Relaxed structures: amorphous Ge40Se40.2Te19.8

A learned potential made each cell by melting and quenching, and set its density. DFT then relaxed only the atoms.

A cell of the glass (Ge32Se32Te16), relaxed in r2SCAN-D3:
80
Lattice="13.4481 0 0 0 13.4481 0 0 0 13.4481" pbc="T T T"
Ge 9.091 1.566 0.085
Ge 4.726 4.954 0.521
Te 3.489 8.885 0.592
Te 12.599 9.072 0.555
Se 5.007 2.583 0.696
Ge 0.073 6.687 0.759
Te 6.591 6.64 0.979
Te 12.173 12.786 1.036
Se 7.521 10.479 1.948
Te 12.294 4.631 1.99
Ge 2.093 7.165 2.224
Ge 10.324 1.988 2.306
Se 3.166 4.984 2.261
Te 0.638 12.564 3.146
Se 8.642 3.677 3.16
Se 9.266 7.351 3.45
Se 4.952 12.715 3.422
Ge 10.343 5.234 3.584
Ge 5.663 10.416 3.612
Ge 8.852 11.38 3.635
Se 8.814 0.329 3.726
Se 11.109 10.737 3.705
Se 13.118 7.813 4.235
Ge 5.9 7.351 4.613
Ge 10.915 8.576 4.64
Te 13.114 1.12 4.837
Ge 3.109 12.363 4.921
Se 5.342 4.725 5.02
Se 1.403 4.551 5.105
Se 3.513 7.974 5.231
Se 7.619 10.606 5.573
Ge 10.33 1.139 5.698
Se 11.111 4.784 5.812
Ge 13.124 6.029 5.807
Ge 3.328 5.712 5.881
Se 3.17 1.314 5.972
Te 7.003 1.145 6.853
Se 10.396 8.615 6.947
Se 6.919 7.446 7.021
Se 0.289 10.618 6.962
Se 10.535 12.537 6.992
Ge 1.08 0.64 7.186
Ge 8.213 12.273 7.262
Ge 6.415 4.986 7.354
Te 4.236 11.305 7.399
Ge 4.66 0.403 7.689
Ge 12.529 8.856 7.95
Se 0.384 2.841 8.043
Se 0.288 6.774 7.964
Ge 4.784 8.035 8.217
Te 3.848 5.338 8.409
Ge 1.667 11.774 8.681
Se 10.108 2.085 8.934
Se 9.797 5.916 9.248
Se 7.785 11.185 9.29
Ge 12.343 2.065 9.696
Te 3.628 1.361 9.859
Se 11.815 9.32 10.164
Ge 9.184 3.836 10.29
Te 6.627 3.216 10.382
Te 12.89 13.078 10.433
Ge 8.051 13.398 10.449
Se 2.041 8.616 10.529
Te 6.103 8.302 10.686
Ge 10.899 7.237 10.949
Ge 4.11 12.443 11.072
Te 13.242 5.976 11.517
Ge 12.452 3.499 11.699
Ge 3.812 7.674 11.731
Se 3.585 5.305 11.897
Ge 7.684 6.341 11.992
Se 6.263 13.007 12.304
Se 9.759 13.099 12.352
Se 10.138 3.739 12.538
Ge 1.321 10.024 12.618
Ge 6.725 1.931 12.686
Se 9.481 7.874 12.685
Ge 0.464 0.286 12.784
Se 0.706 2.659 13.064
Te 2.837 12.942 13.439

A cell of the glass (Ge32Se32Te16), relaxed in r2SCAN-D3:
80
Lattice="13.4481 0 0 0 13.4481 0 0 0 13.4481" pbc="T T T"
Te 1.084 1.578 0.341
Se 12.211 4.839 0.329
Te 6.393 11.102 0.587
Se 5.437 7.395 0.816
Ge 10.853 8.566 0.766
Se 10.009 0.592 0.936
Se 6.27 1.351 0.986
Ge 2.23 9.176 1.029
Ge 7.312 8.753 1.171
Se 10.378 10.809 1.189
Se 1.72 6.851 1.298
Ge 7.83 13.12 1.413
Se 0.442 10.674 1.472
Ge 5.871 5.296 2.04
Se 8.4 5.101 2.247
Ge 1.795 1.705 2.834
Se 3.82 3.045 2.781
Se 11.546 7.524 2.815
Se 3.492 9.459 3.02
Ge 10.343 0.738 3.295
Ge 5.872 1.604 3.47
Se 7.933 8.786 3.53
Ge 1.637 10.905 3.51
Ge 9.396 6.825 3.57
Ge 10.099 10.383 3.622
Se 12.365 13.157 3.927
Se 0.281 3.199 3.967
Te 8.305 12.643 4.01
Se 4.77 12.896 4.125
Ge 2.453 13.154 4.09
Se 10.339 2.836 4.303
Se 5.276 6.079 4.386
Ge 8.048 3.855 4.528
Ge 3.99 4.187 4.968
Se 0.436 10.044 5.38
Se 0.393 6.507 5.507
Ge 1.621 4.535 5.585
Ge 2.218 8.197 5.738
Ge 12.819 1.365 5.758
Te 9.379 5.881 5.918
Se 1.664 0.431 6.228
Te 4.961 2.538 6.712
Se 5.218 9.7 6.79
Se 9.267 9.38 7.016
Ge 2.102 11.318 7.207
Se 7.311 12.62 7.596
Ge 6.262 4.734 7.679
Ge 7.09 8.196 7.712
Se 1.466 3.58 7.753
Se 4.334 6.208 7.93
Ge 12.583 4.046 8.048
Te 11.271 12.855 7.95
Te 9.173 2.436 8.304
Te 2.085 8.686 8.511
Ge 9.209 11.202 8.47
Ge 5.615 11.133 8.574
Te 12.77 8.897 8.69
Ge 13.444 11.423 8.756
Ge 6.876 1.018 9.213
Te 3.646 12.771 9.395
Te 10.324 6.149 10.104
Ge 8.608 4.183 10.216
Ge 10.458 0.987 10.274
Te 12.867 2.647 10.344
Se 6.221 4.158 10.252
Te 6.71 9.471 10.266
Ge 4.75 6.295 10.394
Se 1.083 6.06 10.818
Ge 9.011 10.761 10.925
Se 0.101 12.203 11.077
Te 2.969 4.439 11.337
Te 7.864 13.132 11.338
Ge 2.384 11.919 11.603
Ge 11.315 4.269 11.682
Te 3.158 9.482 12.06
Se 9.282 3.123 12.236
Se 12.449 8.523 12.451
Ge 0.22 6.559 12.97
Se 3.1 0.061 13.27
Se 8.895 7.614 13.268

A cell of the glass (Ge32Se32Te16), relaxed in r2SCAN-D3:
80
Lattice="13.4481 0 0 0 13.4481 0 0 0 13.4481" pbc="T T T"
Ge 4.475 2.277 0.009
Te 1.991 12.636 0.082
Ge 8.735 1.175 0.159
Se 11.784 10.246 0.393
Ge 10.986 2.009 0.615
Ge 10.249 11.781 1.292
Te 11.274 4.457 1.413
Se 1.442 9.101 1.67
Se 7.222 1.162 1.898
Ge 5.573 4.974 2.012
Ge 4.026 13.032 2.004
Ge 1.954 3.549 2.187
Se 4.816 7.209 2.234
Se 4.997 10.661 2.192
Te 11.692 0.262 2.378
Se 11.206 7.752 2.371
Ge 12.676 9.821 2.679
Te 1.085 5.966 2.859
Se 8.72 11.173 2.934
Se 7.754 4.873 2.974
Ge 2.892 10.302 3.082
Se 4.169 3.37 3.161
Se 2.19 12.426 3.695
Ge 8.663 0.141 3.77
Se 0.765 2.211 3.802
Ge 3.485 6.627 4.141
Ge 11.227 6.866 4.543
Ge 0.283 4.317 4.815
Se 11.35 4.503 4.937
Se 6.212 0.063 5.007
Se 3.129 8.881 5.123
Ge 7.473 5.259 5.315
Ge 5.706 8.864 5.347
Ge 5.898 2.475 5.42
Se 8.936 7.356 5.375
Te 13.231 7.901 5.841
Te 5.158 6.167 6.315
Se 8.035 3.324 6.494
Se 10.135 10.618 6.481
Te 0.595 12.184 6.598
Ge 12.437 10.177 6.876
Ge 2.083 1.969 6.984
Te 1.489 4.64 7.059
Ge 5.145 13.142 7.323
Ge 9.325 8.634 7.474
Se 4.541 2.246 7.551
Se 5.518 9.997 7.552
Ge 7.234 8.838 8.68
Se 7.266 13.361 8.689
Te 10.632 3.695 8.929
Se 6.66 6.603 9.17
Te 10.939 7.389 9.206
Ge 12.615 9.491 9.189
Ge 0.849 12.563 9.202
Se 1.34 8.534 9.288
Ge 4.205 7.482 9.487
Te 1.069 1.685 9.552
Se 3.039 11.633 9.664
Ge 10.107 1.286 10.064
Te 3.058 5.092 10.305
Ge 0.535 6.223 10.255
Se 12.544 11.485 10.494
Se 8.032 10.065 10.561
Ge 6.455 0.509 10.793
Ge 12.459 3.862 10.838
Se 4.341 1.694 10.879
Se 8.048 2.207 11.518
Ge 3.613 12.839 11.634
Se 11.972 1.54 11.895
Ge 1.66 9.32 11.923
Te 4.299 8.49 12.018
Ge 10.716 7.779 12.094
Te 10.368 4.977 12.225
Te 8.071 8.244 12.327
Se 5.822 12.228 12.297
Se 0.564 7.039 12.599
Se 9.261 12.494 12.703
Ge 2.982 6.047 12.904
Te 1.824 3.113 13.117
Se 5.712 4.518 13.165

A cell of the glass (Ge33Se33Te16), relaxed in r2SCAN-D3:
82
Lattice="13.5534 0 0 0 13.5534 0 0 0 13.5534" pbc="T T T"
Se 5.428 0.742 0.051
Se 2.786 3.69 0.307
Se 9.078 12.837 0.386
Se 11.732 5.794 0.568
Se 8.959 3.142 0.707
Ge 3.603 9.325 0.706
Ge 5.094 3.064 0.848
Ge 3.789 13.178 1.312
Ge 10.123 9.483 1.814
Ge 0.712 1.476 1.932
Te 1.912 7.713 1.897
Ge 10.536 4.3 2
Se 4.626 11.065 2.029
Ge 10.712 12.003 1.978
Ge 11.253 7.283 2.419
Ge 0.418 4.423 2.558
Se 0.583 10.796 2.61
Ge 13.053 12.877 2.696
Se 5.306 5.882 2.869
Se 8.037 9.207 2.989
Se 9.337 5.958 3.248
Te 2.918 0.83 3.395
Ge 4.939 3.474 3.44
Ge 6.813 13.467 3.648
Se 11.861 3.229 3.711
Ge 3.169 6.284 3.786
Se 12.976 6.812 4.017
Se 9.226 12.741 4.062
Te 7.553 2.493 4.185
Se 2.037 4.227 4.395
Te 4.036 9.658 4.811
Ge 8.85 10.5 4.822
Ge 1.907 11.409 4.754
Se 10.984 9.531 5.028
Te 12.612 13.544 5.175
Ge 11.317 5.328 5.274
Te 3.231 7.39 6.098
Ge 6.404 12.812 6.137
Ge 12.323 11.171 6.169
Se 0.711 9.936 6.433
Ge 7.125 2.646 6.794
Te 7.331 10.467 6.857
Se 4.883 3.435 7.114
Te 3.991 12.692 7.108
Se 1.418 1.917 7.195
Se 7.678 0.569 7.708
Se 13.128 5.138 7.743
Se 8.568 4.272 7.828
Ge 3.592 1.541 8.072
Se 11.49 1.767 8.148
Se 10.953 11.466 8.118
Se 10.405 7.747 8.686
Ge 0.149 3.004 9.011
Te 0.641 8.911 9.314
Ge 9.814 2.993 9.41
Se 4.327 8.312 9.386
Ge 11.9 6.117 9.538
Te 6.429 6.865 9.452
Ge 11.673 9.579 9.693
Ge 11.473 13.353 9.761
Ge 5.553 4.243 9.946
Se 0.385 13.069 10.039
Te 2.967 5.034 10.119
Te 4.105 1.196 10.58
Te 8.362 1.382 10.89
Se 10.691 4.563 10.915
Te 6.633 11.349 11.005
Ge 4.752 9.637 11.288
Ge 2.074 2.79 11.449
Te 13.41 7.204 11.369
Ge 10.438 10.934 11.565
Se 2.638 10.261 12.312
Ge 13.366 13.041 12.301
Se 12.238 1.621 12.694
Se 6.084 4.485 12.692
Ge 3.854 5.713 12.715
Te 9.384 8.788 12.92
Ge 9.898 1.323 13.01
Se 12.427 11.043 13.108
Se 5.605 8.335 13.2
Se 1.786 0.307 13.48
Ge 7.181 10.469 13.534

A cell of the glass (Ge32Se33Te16), relaxed in r2SCAN-D3:
81
Lattice="13.5064 0 0 0 13.5064 0 0 0 13.5064" pbc="T T T"
Se 7.664 12.8 0.287
Se 5.118 9.898 0.384
Te 10.058 5.32 0.587
Ge 7.121 8.699 0.777
Ge 6.876 2.231 0.968
Se 12.05 8.133 1.04
Te 3.258 12.658 1.083
Ge 13.019 10.423 1.288
Ge 9.413 11.58 1.264
Te 1.246 1.003 1.388
Ge 2.816 3.111 1.536
Ge 12.819 4.861 2.147
Te 6.22 6.653 2.069
Ge 10.143 1.83 2.178
Se 8.704 9.639 2.376
Se 1.775 4.87 2.745
Se 4.797 2.571 2.818
Se 12.176 2.59 3.087
Se 8.172 2.789 3.079
Se 10.036 13.066 3.202
Se 6.264 12.418 3.426
Ge 4.072 0.285 3.557
Se 3.6 9.676 3.676
Ge 12.264 6.277 4.252
Se 10.025 6.915 4.338
Ge 4.926 7.594 4.254
Se 0.405 8.25 4.272
Ge 12.473 10.439 4.309
Se 0.931 11.938 4.614
Ge 7.985 0.354 4.691
Ge 5.215 10.771 4.913
Te 1.459 2.235 5.279
Se 6.74 9.024 5.411
Se 7.036 5.362 5.837
Ge 0.418 0.021 6.242
Se 11.618 0.656 6.459
Ge 9.604 5.745 6.543
Se 5.119 2.088 6.675
Ge 0.053 8.261 6.669
Te 3.318 5.862 6.832
Te 8.574 11.737 6.826
Se 4.3 11.91 6.774
Te 12.803 5.765 6.917
Se 11.905 9.945 6.907
Ge 3.068 3.26 7.033
Se 8.895 2.494 7.26
Ge 6.76 3.641 7.423
Ge 6.481 7.419 7.673
Ge 6.248 11.641 8.102
Te 9.029 7.78 8.185
Te 1.842 9.092 8.305
Ge 8.671 0.374 8.398
Ge 12.192 1.06 8.752
Te 0.865 13.035 8.831
Ge 2.491 5.847 9.32
Ge 13.116 10.279 9.341
Se 5.862 9.723 9.381
Se 6.588 0.05 9.526
Te 2.376 3.107 9.561
Se 6.416 4.516 9.577
Ge 12.765 3.374 9.824
Se 10.408 0.163 10.048
Ge 0.037 5.871 9.975
Se 10.258 4.147 10.397
Se 11.971 7.684 10.367
Ge 7.941 3.006 10.789
Se 3.955 6.954 10.773
Ge 7.928 10.325 10.794
Se 13.119 2.568 12.071
Te 4.484 13.285 12.12
Se 8.191 8.323 12.2
Se 0.632 5.84 12.448
Te 1.025 10.159 12.425
Ge 6.273 11.362 12.409
Ge 13.125 8.02 12.482
Ge 10.952 3.444 12.558
Te 3.829 3.832 12.782
Te 7.448 4.624 13.063
Ge 3.124 6.453 13.067
Se 9.787 1.503 13.335
Se 11.335 11.631 13.449

A cell of the glass (Ge32Se32Te16), relaxed in r2SCAN-D3:
80
Lattice="13.4481 0 0 0 13.4481 0 0 0 13.4481" pbc="T T T"
Te 5.087 6.597 0.246
Se 9.167 11 0.234
Ge 3.21 12.922 0.169
Se 9.411 1.499 0.436
Se 1.179 6.987 0.508
Se 2.431 10.654 0.485
Ge 10.126 3.885 0.697
Te 1.29 1.177 0.974
Te 12.807 11.88 1.195
Te 5.434 13.366 1.344
Ge 10.324 12.635 1.546
Te 3.042 3.256 1.815
Se 5.895 9.816 2.091
Se 11.763 8.283 2.455
Ge 3.62 10.207 2.512
Se 9.655 4.865 2.815
Ge 4.318 6.089 2.87
Se 2.698 8.056 3.115
Se 6.551 3.084 3.177
Te 11.704 1.703 3.36
Ge 0.68 13.07 3.381
Te 8.616 12.598 3.512
Ge 4.751 1.336 3.589
Ge 11.471 6.246 3.58
Se 0.167 5.215 3.747
Se 6.55 6.694 3.858
Se 2.839 11.859 3.963
Ge 10.248 9.109 4.278
Ge 6.72 9.16 4.362
Ge 9.679 1.108 4.891
Ge 13.111 3.229 4.919
Se 1.843 2.256 5.067
Ge 7.529 2.357 5.169
Te 12.092 11.291 5.424
Se 10.551 7.032 5.589
Ge 3.271 7.495 5.607
Se 6.235 0.463 5.666
Se 4.631 9.559 5.81
Ge 6.03 5.539 6.117
Se 8.024 4.136 6.586
Te 0.904 8.575 6.721
Ge 10.439 12.915 6.657
Te 11.784 3.643 7.096
Ge 1.779 1.216 7.228
Se 7.276 7.545 7.269
Se 2.282 12.39 7.342
Te 8.199 11.8 7.695
Ge 0.139 11.134 7.785
Ge 5.327 8.912 8.228
Ge 13.089 1.768 8.297
Se 3.392 2.464 8.378
Se 3.888 6.78 8.452
Se 10.925 9.338 8.627
Se 11.667 13.326 8.703
Ge 1.98 8.036 9.005
Ge 6.806 0.382 9.232
Se 9.961 5.67 9.307
Ge 7.855 6.725 9.449
Ge 9.211 10.528 9.846
Te 9.038 2.072 9.891
Te 0.139 6.13 9.877
Se 6.218 5.116 10.028
Ge 11.3 7.49 10.034
Se 0.129 2.287 10.515
Ge 2.551 2.024 10.589
Te 7.533 8.805 10.949
Te 2.536 9.572 11.011
Te 3.046 12.887 10.995
Se 6.846 12.493 11.263
Ge 7.52 3.664 11.364
Se 2.806 4.396 11.378
Ge 9.186 12.271 11.668
Ge 10.684 0.909 11.756
Ge 2.801 7.012 12.132
Se 11.177 7.928 12.356
Se 5.941 2.365 12.571
Ge 12.894 6.281 12.558
Se 8.575 5.143 12.877
Ge 4.357 4.072 13.148
Se 12.349 4.051 13.316
